Relaxed structures from a DFT study of CHF3 adsorbed on bare Ru(0001)

They can include metastable forms and reference structures, such as a clean host or a free molecule. Learned potentials proposed many of the starting structures, and made any amorphous part.

A slab (CF3HRu64), relaxed in r2SCAN+rVV10 with the first 32 atoms held:
69
Lattice="10.788 0 0 -5.394 9.3427 0 0 0 23" pbc="T T F"
Ru 0 1.557 5
Ru 2.697 1.557 5
Ru 5.394 1.557 5
Ru 8.091 1.557 5
Ru -1.349 3.893 5
Ru 1.349 3.893 5
Ru 4.045 3.893 5
Ru 6.743 3.893 5
Ru -2.697 6.229 5
Ru 0 6.229 5
Ru 2.697 6.229 5
Ru 5.394 6.229 5
Ru -4.045 8.564 5
Ru -1.349 8.564 5
Ru 1.349 8.564 5
Ru 4.045 8.564 5
Ru 1.349 0.779 7.126
Ru 4.045 0.779 7.126
Ru 6.743 0.779 7.126
Ru 9.44 0.779 7.126
Ru 0 3.114 7.126
Ru 2.697 3.114 7.126
Ru 5.394 3.114 7.126
Ru 8.091 3.114 7.126
Ru -1.349 5.45 7.126
Ru 1.349 5.45 7.126
Ru 4.045 5.45 7.126
Ru 6.743 5.45 7.126
Ru -2.697 7.786 7.126
Ru 0 7.786 7.126
Ru 2.697 7.786 7.126
Ru 5.394 7.786 7.126
Ru 0.009 1.552 9.248
Ru 5.403 1.552 9.246
Ru 8.102 1.551 9.249
Ru -1.338 3.886 9.247
Ru 1.358 3.887 9.246
Ru 4.055 3.888 9.248
Ru 6.752 3.888 9.246
Ru -2.688 6.224 9.245
Ru 0.01 6.223 9.247
Ru 2.706 6.224 9.246
Ru -4.036 8.559 9.249
Ru -1.34 8.559 9.245
Ru 1.359 8.559 9.247
Ru 4.055 8.559 9.247
Ru 2.706 1.551 9.251
Ru 5.404 6.224 9.25
Ru 1.357 0.781 11.304
Ru 4.053 0.773 11.296
Ru 6.747 0.775 11.297
Ru 9.436 0.78 11.295
Ru 0.003 3.114 11.296
Ru 2.703 3.116 11.296
Ru 5.398 3.112 11.296
Ru 8.097 3.112 11.297
Ru 1.354 5.447 11.297
Ru 4.048 5.444 11.296
Ru 6.751 5.446 11.296
Ru -1.346 5.45 11.297
Ru -2.682 7.777 11.291
Ru 0.001 7.784 11.297
Ru 2.699 7.783 11.296
Ru 5.396 7.776 11.304
F 1.231 0.556 14.267
F 5.528 8.021 14.287
H -3.254 8.107 14.251
C -4.12 8.618 14.681
F -4.083 8.611 16.011

A slab (CF3HRu64), relaxed in r2SCAN+rVV10 with the first 32 atoms held:
69
Lattice="10.788 0 0 -5.394 9.3427 0 0 0 23" pbc="T T F"
Ru 0 1.557 5
Ru 2.697 1.557 5
Ru 5.394 1.557 5
Ru 8.091 1.557 5
Ru -1.349 3.893 5
Ru 1.349 3.893 5
Ru 4.045 3.893 5
Ru 6.743 3.893 5
Ru -2.697 6.229 5
Ru 0 6.229 5
Ru 2.697 6.229 5
Ru 5.394 6.229 5
Ru -4.045 8.564 5
Ru -1.349 8.564 5
Ru 1.349 8.564 5
Ru 4.045 8.564 5
Ru 1.349 0.779 7.126
Ru 4.045 0.779 7.126
Ru 6.743 0.779 7.126
Ru 9.44 0.779 7.126
Ru 0 3.114 7.126
Ru 2.697 3.114 7.126
Ru 5.394 3.114 7.126
Ru 8.091 3.114 7.126
Ru -1.349 5.45 7.126
Ru 1.349 5.45 7.126
Ru 4.045 5.45 7.126
Ru 6.743 5.45 7.126
Ru -2.697 7.786 7.126
Ru 0 7.786 7.126
Ru 2.697 7.786 7.126
Ru 5.394 7.786 7.126
Ru 0.01 1.552 9.25
Ru 2.706 1.552 9.247
Ru 5.403 1.551 9.246
Ru 8.102 1.552 9.247
Ru -1.339 3.888 9.248
Ru 1.358 3.888 9.246
Ru 4.054 3.887 9.247
Ru 6.753 3.889 9.246
Ru -2.688 6.224 9.249
Ru 0.01 6.223 9.246
Ru 2.706 6.223 9.247
Ru 5.404 6.224 9.246
Ru -1.34 8.558 9.247
Ru 1.357 8.558 9.247
Ru 4.056 8.559 9.247
Ru -4.036 8.559 9.25
Ru 1.352 0.782 11.304
Ru 4.061 0.782 11.292
Ru 6.744 0.775 11.297
Ru 9.441 0.775 11.296
Ru 0.004 3.116 11.296
Ru 2.705 3.113 11.297
Ru 5.396 3.11 11.296
Ru 8.096 3.112 11.297
Ru -1.341 5.445 11.297
Ru 1.352 5.446 11.297
Ru 4.051 5.448 11.296
Ru 6.745 5.444 11.296
Ru -2.688 7.779 11.304
Ru 0.007 7.785 11.296
Ru 2.702 7.783 11.297
Ru 5.39 7.777 11.294
H 3.471 0.447 14.264
F 1.465 0.546 14.27
F -2.842 8.004 14.275
C -2.798 9.286 14.684
F -2.781 9.3 16.014

A slab (CF3HRu64), relaxed in r2SCAN+rVV10 with the first 32 atoms held:
69
Lattice="10.788 0 0 -5.394 9.3427 0 0 0 23" pbc="T T F"
Ru 0 1.557 5
Ru 2.697 1.557 5
Ru 5.394 1.557 5
Ru 8.091 1.557 5
Ru -1.349 3.893 5
Ru 1.349 3.893 5
Ru 4.045 3.893 5
Ru 6.743 3.893 5
Ru -2.697 6.229 5
Ru 0 6.229 5
Ru 2.697 6.229 5
Ru 5.394 6.229 5
Ru -4.045 8.564 5
Ru -1.349 8.564 5
Ru 1.349 8.564 5
Ru 4.045 8.564 5
Ru 1.349 0.779 7.126
Ru 4.045 0.779 7.126
Ru 6.743 0.779 7.126
Ru 9.44 0.779 7.126
Ru 0 3.114 7.126
Ru 2.697 3.114 7.126
Ru 5.394 3.114 7.126
Ru 8.091 3.114 7.126
Ru -1.349 5.45 7.126
Ru 1.349 5.45 7.126
Ru 4.045 5.45 7.126
Ru 6.743 5.45 7.126
Ru -2.697 7.786 7.126
Ru 0 7.786 7.126
Ru 2.697 7.786 7.126
Ru 5.394 7.786 7.126
Ru 0.009 1.552 9.248
Ru 5.403 1.552 9.246
Ru 8.102 1.551 9.249
Ru -1.338 3.887 9.247
Ru 1.358 3.888 9.246
Ru 4.055 3.888 9.248
Ru 6.752 3.888 9.246
Ru -2.688 6.224 9.245
Ru 0.01 6.223 9.247
Ru 2.706 6.224 9.246
Ru -4.036 8.559 9.249
Ru -1.34 8.559 9.245
Ru 1.359 8.559 9.247
Ru 4.055 8.559 9.247
Ru 2.706 1.551 9.251
Ru 5.404 6.224 9.25
Ru 1.357 0.782 11.304
Ru 4.053 0.773 11.296
Ru 6.747 0.775 11.297
Ru 9.436 0.781 11.295
Ru 0.003 3.114 11.296
Ru 2.703 3.116 11.296
Ru 5.398 3.112 11.297
Ru 8.097 3.112 11.297
Ru 1.354 5.447 11.297
Ru 4.048 5.444 11.296
Ru 6.751 5.446 11.296
Ru -1.346 5.45 11.297
Ru -2.682 7.777 11.291
Ru 0.001 7.784 11.297
Ru 2.699 7.783 11.296
Ru 5.396 7.777 11.304
F 1.2 0.574 14.271
F 5.514 8.028 14.275
H -3.268 8.135 14.261
C -4.144 8.636 14.682
F -4.121 8.626 16.012

A slab (CF3HRu64), relaxed in rev-vdW-DF2 with the first 32 atoms held:
69
Lattice="10.8452 0 0 -5.4226 9.3922 0 0 0 23.1219" pbc="T T F"
Ru 0 1.565 5.027
Ru 2.711 1.565 5.027
Ru 5.423 1.565 5.027
Ru 8.134 1.565 5.027
Ru -1.356 3.914 5.027
Ru 1.356 3.914 5.027
Ru 4.066 3.914 5.027
Ru 6.779 3.914 5.027
Ru -2.711 6.262 5.027
Ru 0 6.262 5.027
Ru 2.711 6.262 5.027
Ru 5.423 6.262 5.027
Ru -4.066 8.609 5.027
Ru -1.356 8.609 5.027
Ru 1.356 8.609 5.027
Ru 4.066 8.609 5.027
Ru 1.356 0.783 7.164
Ru 4.066 0.783 7.164
Ru 6.779 0.783 7.164
Ru 9.49 0.783 7.164
Ru 0 3.131 7.164
Ru 2.711 3.131 7.164
Ru 5.423 3.131 7.164
Ru 8.134 3.131 7.164
Ru -1.356 5.479 7.164
Ru 1.356 5.479 7.164
Ru 4.066 5.479 7.164
Ru 6.779 5.479 7.164
Ru -2.711 7.827 7.164
Ru 0 7.827 7.164
Ru 2.711 7.827 7.164
Ru 5.423 7.827 7.164
Ru 0.007 1.562 9.295
Ru 2.718 1.561 9.296
Ru 5.43 1.561 9.294
Ru 8.142 1.561 9.296
Ru -1.348 3.909 9.295
Ru 1.363 3.909 9.295
Ru 4.074 3.909 9.295
Ru 6.785 3.909 9.294
Ru -2.704 6.257 9.293
Ru 0.007 6.257 9.295
Ru 2.718 6.258 9.295
Ru 5.43 6.258 9.296
Ru -4.06 8.606 9.296
Ru -1.348 8.606 9.293
Ru 1.363 8.606 9.295
Ru 4.074 8.606 9.295
Ru 1.361 0.783 11.36
Ru 4.07 0.779 11.358
Ru 6.781 0.781 11.358
Ru 9.49 0.783 11.358
Ru 0.002 3.13 11.358
Ru 2.715 3.13 11.358
Ru 5.425 3.129 11.358
Ru 8.137 3.13 11.358
Ru -1.354 5.479 11.358
Ru 1.359 5.477 11.358
Ru 4.069 5.476 11.358
Ru 6.783 5.478 11.358
Ru -2.704 7.823 11.354
Ru 0.001 7.826 11.358
Ru 2.713 7.825 11.358
Ru 5.425 7.823 11.36
H -3.266 8.149 14.47
F 1.25 0.547 14.703
F 5.576 8.043 14.711
C -4.089 8.627 15.024
F -3.903 8.524 16.352

A slab (CF3HRu64), relaxed in vdW-DF2 with the first 32 atoms held:
69
Lattice="11.1785 0 0 -5.5893 9.6809 0 0 0 23.8326" pbc="T T F"
Ru 0 1.613 5.181
Ru 2.795 1.613 5.181
Ru 5.589 1.613 5.181
Ru 8.384 1.613 5.181
Ru -1.398 4.034 5.181
Ru 1.398 4.034 5.181
Ru 4.191 4.034 5.181
Ru 6.987 4.034 5.181
Ru -2.795 6.455 5.181
Ru 0 6.455 5.181
Ru 2.795 6.455 5.181
Ru 5.589 6.455 5.181
Ru -4.191 8.874 5.181
Ru -1.398 8.874 5.181
Ru 1.398 8.874 5.181
Ru 4.191 8.874 5.181
Ru 1.398 0.807 7.384
Ru 4.191 0.807 7.384
Ru 6.987 0.807 7.384
Ru 9.782 0.807 7.384
Ru 0 3.227 7.384
Ru 2.795 3.227 7.384
Ru 5.589 3.227 7.384
Ru 8.384 3.227 7.384
Ru -1.398 5.647 7.384
Ru 1.398 5.647 7.384
Ru 4.191 5.647 7.384
Ru 6.987 5.647 7.384
Ru -2.795 8.068 7.384
Ru 0 8.068 7.384
Ru 2.795 8.068 7.384
Ru 5.589 8.068 7.384
Ru 0.006 1.61 9.581
Ru 2.801 1.61 9.582
Ru 5.596 1.61 9.58
Ru 8.391 1.609 9.582
Ru -1.39 4.029 9.58
Ru 1.403 4.03 9.58
Ru 4.198 4.03 9.581
Ru 6.993 4.03 9.58
Ru -2.789 6.45 9.578
Ru 0.007 6.45 9.58
Ru 2.801 6.451 9.58
Ru 5.596 6.451 9.581
Ru -4.186 8.871 9.581
Ru -1.391 8.871 9.578
Ru 1.405 8.871 9.581
Ru 4.198 8.871 9.58
Ru 1.402 0.808 11.707
Ru 4.195 0.803 11.705
Ru 6.989 0.805 11.705
Ru 9.781 0.807 11.705
Ru 0.002 3.226 11.705
Ru 2.798 3.227 11.705
Ru 5.592 3.226 11.705
Ru 8.387 3.226 11.705
Ru -1.397 5.648 11.705
Ru 1.4 5.646 11.705
Ru 4.194 5.645 11.705
Ru 6.991 5.647 11.705
Ru -2.786 8.063 11.701
Ru 0 8.067 11.705
Ru 2.797 8.066 11.705
Ru 5.591 8.063 11.707
H -3.333 8.385 14.975
F 1.353 0.51 15.138
F 5.83 8.272 15.146
C -4.163 8.868 15.488
F -4.016 8.788 16.84
